Relaxed structures from a DFT study of CH3C(O)O adsorbed on Mo(110)

They can include metastable forms and reference structures, such as a clean host or a free molecule. Learned potentials proposed many of the starting structures, and made any amorphous part.

A slab (C2H3Mo64O2), relaxed in rev-vdW-DF2 with the first 32 atoms held:
71
Lattice="10.9074 0 0 -3.6358 10.2836 0 0 0 25" pbc="T T F"
Mo 0 0 6
Mo 2.727 0 6
Mo 5.454 0 6
Mo 8.181 0 6
Mo -0.909 2.571 6
Mo 1.818 2.571 6
Mo 4.545 2.571 6
Mo 7.272 2.571 6
Mo -1.818 5.142 6
Mo 0.909 5.142 6
Mo 3.636 5.142 6
Mo 6.363 5.142 6
Mo -2.727 7.713 6
Mo 0 7.713 6
Mo 2.727 7.713 6
Mo 5.454 7.713 6
Mo 0.909 1.285 8.226
Mo 3.636 1.285 8.226
Mo 6.363 1.285 8.226
Mo 9.089 1.285 8.226
Mo 0 3.856 8.226
Mo 2.727 3.856 8.226
Mo 5.454 3.856 8.226
Mo 8.181 3.856 8.226
Mo -0.909 6.427 8.226
Mo 1.818 6.427 8.226
Mo 4.545 6.427 8.226
Mo 7.272 6.427 8.226
Mo -1.818 8.998 8.226
Mo 0.909 8.998 8.226
Mo 3.636 8.998 8.226
Mo 6.363 8.998 8.226
Mo 5.461 0.029 10.44
Mo 9.067 5.114 10.415
Mo 5.453 7.714 10.44
Mo 8.188 0.002 10.463
Mo -0.9 2.564 10.468
Mo 1.821 2.571 10.46
Mo 4.54 2.58 10.463
Mo 7.272 2.571 10.458
Mo 0.895 5.142 10.475
Mo 6.352 5.144 10.463
Mo 3.619 5.154 10.462
Mo -2.714 7.705 10.479
Mo 0.002 7.711 10.498
Mo 2.714 7.718 10.478
Mo -3.616 10.275 10.463
Mo -0.902 10.278 10.476
Mo 0.943 1.26 12.602
Mo 3.65 1.294 12.614
Mo 6.362 1.312 12.595
Mo 9.085 1.297 12.602
Mo 0.007 3.819 12.606
Mo 5.458 3.85 12.597
Mo 8.184 3.841 12.579
Mo 2.704 3.887 12.594
Mo -0.938 6.314 12.62
Mo 7.201 6.408 12.57
Mo 4.515 6.457 12.602
Mo 3.71 9.024 12.569
Mo 6.403 8.991 12.599
Mo 0.946 9.127 12.615
Mo 1.865 6.477 12.703
Mo -1.833 9 12.695
O -1.16 7.686 14.261
O 1.172 7.755 14.278
C 0.019 7.038 14.541
H -0.863 5.675 15.948
H 0.925 5.665 15.918
C 0.033 6.3 15.852
H 0.051 7.031 16.679

A slab (C2H3Mo64O2), relaxed in rev-vdW-DF2 with the first 32 atoms held:
71
Lattice="10.9074 0 0 -3.6358 10.2836 0 0 0 25" pbc="T T F"
Mo 0 0 6
Mo 2.727 0 6
Mo 5.454 0 6
Mo 8.181 0 6
Mo -0.909 2.571 6
Mo 1.818 2.571 6
Mo 4.545 2.571 6
Mo 7.272 2.571 6
Mo -1.818 5.142 6
Mo 0.909 5.142 6
Mo 3.636 5.142 6
Mo 6.363 5.142 6
Mo -2.727 7.713 6
Mo 0 7.713 6
Mo 2.727 7.713 6
Mo 5.454 7.713 6
Mo 0.909 1.285 8.226
Mo 3.636 1.285 8.226
Mo 6.363 1.285 8.226
Mo 9.089 1.285 8.226
Mo 0 3.856 8.226
Mo 2.727 3.856 8.226
Mo 5.454 3.856 8.226
Mo 8.181 3.856 8.226
Mo -0.909 6.427 8.226
Mo 1.818 6.427 8.226
Mo 4.545 6.427 8.226
Mo 7.272 6.427 8.226
Mo -1.818 8.998 8.226
Mo 0.909 8.998 8.226
Mo 3.636 8.998 8.226
Mo 6.363 8.998 8.226
Mo -0.002 0.004 10.441
Mo 5.459 0.013 10.447
Mo 9.072 5.125 10.432
Mo 5.457 7.712 10.447
Mo 8.181 0.001 10.468
Mo -0.905 2.568 10.467
Mo 1.823 2.566 10.456
Mo 4.545 2.571 10.463
Mo 7.272 2.572 10.464
Mo 0.9 5.13 10.463
Mo 3.63 5.145 10.455
Mo 6.361 5.142 10.455
Mo -2.716 7.707 10.469
Mo 0.015 7.706 10.501
Mo 2.713 7.715 10.487
Mo -0.892 10.274 10.484
Mo 0.933 1.276 12.61
Mo 3.667 1.282 12.602
Mo 6.362 1.301 12.604
Mo 9.101 1.292 12.592
Mo 0.012 3.832 12.59
Mo 2.714 3.879 12.602
Mo 5.465 3.854 12.597
Mo 8.194 3.88 12.588
Mo -0.879 6.399 12.644
Mo 4.58 6.435 12.598
Mo 7.257 6.418 12.584
Mo 3.667 9.036 12.562
Mo 6.4 8.994 12.608
Mo -1.928 9.051 12.623
Mo 1.917 6.384 12.696
Mo 0.945 9.059 12.715
O -0.646 8.143 14.053
O 1.518 7.602 14.346
C 0.234 7.099 14.487
C -0.092 6.544 15.844
H -1.13 6.191 15.879
H 0.576 5.699 16.058
H 0.056 7.326 16.608

A slab (C2H3Mo64O2), relaxed in rev-vdW-DF2 with the first 32 atoms held:
71
Lattice="10.9074 0 0 -3.6358 10.2836 0 0 0 25" pbc="T T F"
Mo 0 0 6
Mo 2.727 0 6
Mo 5.454 0 6
Mo 8.181 0 6
Mo -0.909 2.571 6
Mo 1.818 2.571 6
Mo 4.545 2.571 6
Mo 7.272 2.571 6
Mo -1.818 5.142 6
Mo 0.909 5.142 6
Mo 3.636 5.142 6
Mo 6.363 5.142 6
Mo -2.727 7.713 6
Mo 0 7.713 6
Mo 2.727 7.713 6
Mo 5.454 7.713 6
Mo 0.909 1.285 8.226
Mo 3.636 1.285 8.226
Mo 6.363 1.285 8.226
Mo 9.089 1.285 8.226
Mo 0 3.856 8.226
Mo 2.727 3.856 8.226
Mo 5.454 3.856 8.226
Mo 8.181 3.856 8.226
Mo -0.909 6.427 8.226
Mo 1.818 6.427 8.226
Mo 4.545 6.427 8.226
Mo 7.272 6.427 8.226
Mo -1.818 8.998 8.226
Mo 0.909 8.998 8.226
Mo 3.636 8.998 8.226
Mo 6.363 8.998 8.226
Mo 10.904 0.001 10.448
Mo 7.284 2.583 10.44
Mo 2.732 0 10.472
Mo 5.45 0.005 10.486
Mo 8.171 0.01 10.457
Mo -0.905 2.572 10.457
Mo 1.829 2.567 10.455
Mo 4.558 2.562 10.477
Mo -1.817 5.143 10.467
Mo 0.911 5.14 10.463
Mo 3.634 5.138 10.461
Mo 6.362 5.143 10.465
Mo -2.727 7.713 10.468
Mo 0.003 7.705 10.463
Mo 2.719 7.714 10.464
Mo 5.447 7.715 10.457
Mo 0.908 1.269 12.592
Mo 9.088 1.292 12.582
Mo 2.745 3.827 12.602
Mo 0.007 3.856 12.593
Mo 5.455 3.871 12.588
Mo 8.197 3.874 12.594
Mo -0.907 6.411 12.61
Mo 1.802 6.447 12.606
Mo 4.539 6.417 12.599
Mo 7.266 6.419 12.601
Mo -1.87 8.964 12.568
Mo 0.939 8.964 12.633
Mo 3.656 8.969 12.592
Mo 6.345 8.997 12.599
Mo 3.558 1.273 12.656
Mo 6.425 1.292 12.667
O 4.092 0.151 14.458
O 6.103 1.094 14.792
C 5.11 0.453 15.223
C 5.041 0.002 16.645
H 1.284 9.192 16.667
H 4.149 0.434 17.122
H 5.944 0.293 17.189

A slab (C2H3Mo64O2), relaxed in rev-vdW-DF2 with the first 32 atoms held:
71
Lattice="10.9074 0 0 -3.6358 10.2836 0 0 0 25" pbc="T T F"
Mo 0 0 6
Mo 2.727 0 6
Mo 5.454 0 6
Mo 8.181 0 6
Mo -0.909 2.571 6
Mo 1.818 2.571 6
Mo 4.545 2.571 6
Mo 7.272 2.571 6
Mo -1.818 5.142 6
Mo 0.909 5.142 6
Mo 3.636 5.142 6
Mo 6.363 5.142 6
Mo -2.727 7.713 6
Mo 0 7.713 6
Mo 2.727 7.713 6
Mo 5.454 7.713 6
Mo 0.909 1.285 8.226
Mo 3.636 1.285 8.226
Mo 6.363 1.285 8.226
Mo 9.089 1.285 8.226
Mo 0 3.856 8.226
Mo 2.727 3.856 8.226
Mo 5.454 3.856 8.226
Mo 8.181 3.856 8.226
Mo -0.909 6.427 8.226
Mo 1.818 6.427 8.226
Mo 4.545 6.427 8.226
Mo 7.272 6.427 8.226
Mo -1.818 8.998 8.226
Mo 0.909 8.998 8.226
Mo 3.636 8.998 8.226
Mo 6.363 8.998 8.226
Mo 8.176 0.001 10.447
Mo 4.56 2.602 10.416
Mo 7.273 2.572 10.45
Mo 2.715 0.005 10.506
Mo 10.904 0.004 10.469
Mo -0.91 2.57 10.455
Mo 1.83 2.572 10.496
Mo -1.813 5.139 10.457
Mo 0.91 5.141 10.466
Mo 3.627 5.152 10.457
Mo 6.367 5.152 10.462
Mo -2.717 7.703 10.463
Mo -0.001 7.713 10.465
Mo 2.719 7.715 10.46
Mo 5.453 7.709 10.468
Mo 1.822 10.28 10.451
Mo 3.755 1.239 12.639
Mo 6.344 1.279 12.594
Mo 9.099 1.273 12.606
Mo -0.073 3.875 12.587
Mo 5.459 3.865 12.566
Mo 8.166 3.86 12.599
Mo 1.825 6.379 12.607
Mo 4.529 6.4 12.598
Mo 7.277 6.426 12.601
Mo -0.934 6.468 12.619
Mo 0.95 8.956 12.618
Mo 3.623 8.994 12.599
Mo 6.317 8.977 12.568
Mo 0.746 1.266 12.725
Mo 2.686 3.863 12.651
Mo -1.745 8.966 12.669
O 2.368 2.14 14.041
O 1.548 0.052 14.305
C 2.703 0.815 14.515
C 3.254 0.765 15.905
H 4.108 1.448 16.001
H -0.043 10.027 16.126
H 2.47 1.047 16.629

A slab (C2H3Mo64O2), relaxed in rev-vdW-DF2 with the first 32 atoms held:
71
Lattice="10.9074 0 0 -3.6358 10.2836 0 0 0 25" pbc="T T F"
Mo 0 0 6
Mo 2.727 0 6
Mo 5.454 0 6
Mo 8.181 0 6
Mo -0.909 2.571 6
Mo 1.818 2.571 6
Mo 4.545 2.571 6
Mo 7.272 2.571 6
Mo -1.818 5.142 6
Mo 0.909 5.142 6
Mo 3.636 5.142 6
Mo 6.363 5.142 6
Mo -2.727 7.713 6
Mo 0 7.713 6
Mo 2.727 7.713 6
Mo 5.454 7.713 6
Mo 0.909 1.285 8.226
Mo 3.636 1.285 8.226
Mo 6.363 1.285 8.226
Mo 9.089 1.285 8.226
Mo 0 3.856 8.226
Mo 2.727 3.856 8.226
Mo 5.454 3.856 8.226
Mo 8.181 3.856 8.226
Mo -0.909 6.427 8.226
Mo 1.818 6.427 8.226
Mo 4.545 6.427 8.226
Mo 7.272 6.427 8.226
Mo -1.818 8.998 8.226
Mo 0.909 8.998 8.226
Mo 3.636 8.998 8.226
Mo 6.363 8.998 8.226
Mo 7.261 2.567 10.447
Mo 0.919 5.146 10.447
Mo 0 0.001 10.458
Mo 2.724 0.004 10.46
Mo 1.801 2.582 10.461
Mo 4.542 2.571 10.456
Mo 9.983 2.588 10.488
Mo -1.803 5.125 10.487
Mo 3.639 5.141 10.456
Mo 6.38 5.131 10.461
Mo -2.727 7.712 10.458
Mo -0.002 7.715 10.465
Mo 2.727 7.714 10.466
Mo 5.457 7.709 10.46
Mo 1.818 10.282 10.466
Mo 4.547 10.281 10.465
Mo 9.072 1.243 12.565
Mo 0.903 1.269 12.59
Mo 3.633 1.285 12.595
Mo 6.337 1.267 12.59
Mo 5.473 3.839 12.581
Mo 2.707 3.874 12.581
Mo 1.843 6.445 12.591
Mo 4.548 6.427 12.595
Mo 7.279 6.443 12.59
Mo -0.891 6.47 12.565
Mo -1.822 9.005 12.601
Mo 0.909 9.009 12.604
Mo 3.636 8.987 12.605
Mo 6.367 8.99 12.601
Mo 0.052 3.841 12.724
Mo 8.128 3.872 12.724
O 8.436 3.723 14.788
O -0.255 3.991 14.79
C -1.365 3.868 15.407
C -1.38 3.928 16.903
H -1.661 4.949 17.209
H 8.772 3.241 17.302
H -0.389 3.701 17.309
